Relaxed surfaces of Pd6Ga2P (P-62m)

Miller indices refer to the conventional cell with roughly a = 6.8 Å, c = 3.4 Å. A slab's termination, or an adsorbate's site, needn't be the most stable one. Unless it was free, the lattice is the bulk crystal's, which may come from another functional.

A (11-21) slab (6 Ga, 3 P and 18 Pd atoms), relaxed in RPBE with the first 9 atoms held:
27
Lattice="7.6332 0 0 -1.5298 7.4784 0 0 0 20.313" pbc="T T F"
Ga 4.579 2.493 9.553
Ga 1.525 4.986 9.553
Pd 3.2 0.188 9.797
Pd -0.457 3.173 9.797
Pd 6.099 0.469 10.159
Pd -0.763 6.07 10.159
Pd 4.122 5.051 10.273
P 0.762 0.934 10.76
Pd 2.292 2.808 10.754
Ga 3.234 0.791 7.251
Ga 0.127 3.327 7.251
Pd 5.756 1.457 7.495
Pd 0.274 5.931 7.495
Pd 2.713 3.324 7.823
Pd 5.469 4.357 7.842
Pd 3.173 6.231 7.842
P 5.452 6.68 8.112
Pd 0.867 1.063 8.313
Pd 4.722 2.129 12.132
Ga 6.184 4.384 12.077
Pd 1.139 5.053 12.132
Ga 3.055 6.937 12.077
Pd 5.627 6.895 12.54
Pd 2.279 0.516 12.561
Pd 0.049 2.336 12.561
Pd 3.829 4.692 13.049
P 2.372 2.907 13.101

A (11-21) slab with C added as an adsorbate (1 C, 6 Ga, 3 P and 18 Pd atoms), relaxed in RPBE with the first 15 atoms held:
28
Lattice="7.6332 0 0 -1.5298 7.4784 0 0 0 20.313" pbc="T T F"
Ga 3.234 0.791 6.001
Ga 0.127 3.327 6.001
Pd 5.756 1.457 6.245
Pd 0.274 5.931 6.245
Pd 2.713 3.324 6.573
Pd 5.469 4.357 6.592
Pd 3.173 6.231 6.592
P 5.452 6.68 6.862
Pd 0.867 1.063 7.063
Ga 4.579 2.493 8.303
Ga 1.525 4.986 8.303
Pd 3.2 0.188 8.547
Pd -0.457 3.173 8.547
Pd 6.099 0.469 8.909
Pd -0.763 6.07 8.909
Pd 4.093 5.028 9.011
P 0.734 0.9 9.535
Pd 2.264 2.793 9.572
Ga 6.059 4.333 10.75
Ga 2.998 6.82 10.787
Pd 4.707 1.96 10.936
Pd 0.955 5.032 10.993
Pd 2.232 0.495 11.313
Pd -0.14 2.231 11.302
Pd 5.541 6.799 11.285
C 2.895 2.524 11.691
Pd 3.698 4.537 11.73
P 1.593 3.304 12.546

A (11-21) slab with C added as an adsorbate (1 C, 6 Ga, 3 P and 18 Pd atoms), relaxed in RPBE with the first 14 atoms held:
28
Lattice="7.6332 0 0 -1.5298 7.4784 0 0 0 20.313" pbc="T T F"
P 2.372 2.907 5.962
Pd 3.829 4.692 6.014
Pd 2.279 0.516 6.502
Pd 0.049 2.336 6.502
Pd 5.627 6.895 6.523
Pd 4.722 2.129 6.931
Pd 1.139 5.053 6.931
Ga 6.184 4.384 6.986
Ga 3.055 6.937 6.986
P 0.762 0.934 8.303
Pd 2.292 2.808 8.309
Pd 4.122 5.051 8.79
Pd 6.099 0.469 8.904
Pd -0.763 6.07 8.904
Pd 3.205 0.161 9.184
Pd -0.462 3.178 9.163
Ga 1.545 5.014 9.428
Ga 4.643 2.561 9.474
Pd 0.838 1.104 10.739
P 5.356 6.767 10.981
Pd 5.483 4.422 11.219
Pd 2.842 3.231 11.28
Pd 3.038 6.127 11.405
Pd 5.64 1.397 11.55
Pd 0.186 6.034 11.664
Ga 3.172 0.776 11.812
Ga -0.012 3.25 11.815
C 1.65 4.698 11.864

A (11-21) slab with C added as an adsorbate (1 C, 6 Ga, 3 P and 18 Pd atoms), relaxed in RPBE with the first 14 atoms held:
28
Lattice="7.6332 0 0 -1.5298 7.4784 0 0 0 20.313" pbc="T T F"
P 2.372 2.907 5.962
Pd 3.829 4.692 6.014
Pd 2.279 0.516 6.502
Pd 0.049 2.336 6.502
Pd 5.627 6.895 6.523
Pd 4.722 2.129 6.931
Pd 1.139 5.053 6.931
Ga 6.184 4.384 6.986
Ga 3.055 6.937 6.986
P 0.762 0.934 8.303
Pd 2.292 2.808 8.309
Pd 4.122 5.051 8.79
Pd 6.099 0.469 8.904
Pd -0.763 6.07 8.904
Pd 3.186 0.159 9.144
Pd -0.482 3.153 9.144
Ga 4.613 2.514 9.533
Ga 1.539 5.024 9.533
C 5.078 6.222 10.24
Pd 0.98 1.201 10.74
Pd 2.8 3.431 11.215
Pd 5.56 4.374 11.21
Pd 3.171 6.324 11.21
Pd 5.877 1.507 11.649
Pd 0.298 6.06 11.649
P 5.672 6.95 11.748
Ga 3.32 0.913 11.754
Ga 0.229 3.436 11.754

A (11-21) slab (6 Ga, 3 P and 18 Pd atoms), relaxed in RPBE with the first 15 atoms held:
27
Lattice="7.6332 0 0 -1.5298 7.4784 0 0 0 20.313" pbc="T T F"
Ga 3.234 0.791 6.001
Ga 0.127 3.327 6.001
Pd 5.756 1.457 6.245
Pd 0.274 5.931 6.245
Pd 2.713 3.324 6.573
Pd 5.469 4.357 6.592
Pd 3.173 6.231 6.592
P 5.452 6.68 6.862
Pd 0.867 1.063 7.063
Ga 4.579 2.493 8.303
Ga 1.525 4.986 8.303
Pd 3.2 0.188 8.547
Pd -0.457 3.173 8.547
Pd 6.099 0.469 8.909
Pd -0.763 6.07 8.909
Pd 4.097 5.022 9.084
Pd 2.252 2.763 9.412
P 0.726 0.887 9.566
Ga 6.177 4.384 10.837
Ga 3.05 6.941 10.84
Pd 4.684 2.147 10.861
Pd 1.153 5.025 10.865
Pd 2.277 0.517 11.326
Pd 0.032 2.336 11.32
Pd 5.627 6.897 11.304
P 2.363 2.927 11.783
Pd 3.832 4.706 11.851

A (11-21) slab with CH3 added as an adsorbate (1 C, 6 Ga, 3 H, 3 P and 18 Pd atoms), relaxed in RPBE with the first 14 atoms held:
31
Lattice="7.6332 0 0 -1.5298 7.4784 0 0 0 20.313" pbc="T T F"
P 2.372 2.907 5.962
Pd 3.829 4.692 6.014
Pd 2.279 0.516 6.502
Pd 0.049 2.336 6.502
Pd 5.627 6.895 6.523
Pd 4.722 2.129 6.931
Pd 1.139 5.053 6.931
Ga 6.184 4.384 6.986
Ga 3.055 6.937 6.986
P 0.762 0.934 8.303
Pd 2.292 2.808 8.309
Pd 4.122 5.051 8.79
Pd 6.099 0.469 8.904
Pd -0.763 6.07 8.904
Pd 3.199 0.196 9.16
Pd -0.449 3.173 9.16
Ga 4.651 2.606 9.477
Ga 1.621 5.079 9.477
Pd 0.893 1.093 10.806
Pd 2.87 3.517 11.187
Pd 5.672 4.66 11.178
Pd 3.427 6.492 11.177
Pd 5.858 1.716 11.541
Pd 0.507 6.085 11.54
Ga 3.343 0.976 11.678
Ga 0.286 3.472 11.676
P 5.653 6.928 11.983
C 5.653 6.933 13.87
H 0.032 0.371 14.232
H 6.201 6.059 14.245
H 4.619 6.895 14.238

A (11-21) slab with CH3 added as an adsorbate (1 C, 6 Ga, 3 H, 3 P and 18 Pd atoms), relaxed in RPBE with the first 15 atoms held:
31
Lattice="7.6332 0 0 -1.5298 7.4784 0 0 0 20.313" pbc="T T F"
Ga 3.234 0.791 6.001
Ga 0.127 3.327 6.001
Pd 5.756 1.457 6.245
Pd 0.274 5.931 6.245
Pd 2.713 3.324 6.573
Pd 5.469 4.357 6.592
Pd 3.173 6.231 6.592
P 5.452 6.68 6.862
Pd 0.867 1.063 7.063
Ga 4.579 2.493 8.303
Ga 1.525 4.986 8.303
Pd 3.2 0.188 8.547
Pd -0.457 3.173 8.547
Pd 6.099 0.469 8.909
Pd -0.763 6.07 8.909
Pd 4.101 5.026 9.025
P 0.737 0.911 9.537
Pd 2.269 2.778 9.458
Ga 6.155 4.347 10.824
Ga 3.031 6.899 10.822
Pd 4.698 2.062 10.908
Pd 1.084 5.024 10.89
Pd 2.256 0.478 11.299
Pd 0.047 2.316 11.309
Pd 5.582 6.838 11.289
Pd 3.772 4.619 11.74
P 2.341 2.796 12.093
C 2.258 2.686 13.985
H 1.563 1.889 14.281
H 3.259 2.463 14.378
H 1.908 3.645 14.391

A (11-21) slab (6 Ga, 3 P and 18 Pd atoms), relaxed in RPBE with the first 14 atoms held:
27
Lattice="7.6332 0 0 -1.5298 7.4784 0 0 0 20.313" pbc="T T F"
P 2.372 2.907 5.962
Pd 3.829 4.692 6.014
Pd 2.279 0.516 6.502
Pd 0.049 2.336 6.502
Pd 5.627 6.895 6.523
Pd 4.722 2.129 6.931
Pd 1.139 5.053 6.931
Ga 6.184 4.384 6.986
Ga 3.055 6.937 6.986
P 0.762 0.934 8.303
Pd 2.292 2.808 8.309
Pd 4.122 5.051 8.79
Pd 6.099 0.469 8.904
Pd -0.763 6.07 8.904
Pd 3.192 0.167 9.157
Pd -0.477 3.161 9.157
Ga 4.608 2.555 9.514
Ga 1.58 5.027 9.514
Pd 0.918 1.125 10.727
P 5.507 6.748 10.978
Pd 2.765 3.388 11.228
Pd 5.527 4.416 11.189
Pd 3.219 6.3 11.189
Pd 5.81 1.506 11.552
Pd 0.311 5.994 11.552
Ga 3.286 0.847 11.746
Ga 0.171 3.389 11.746
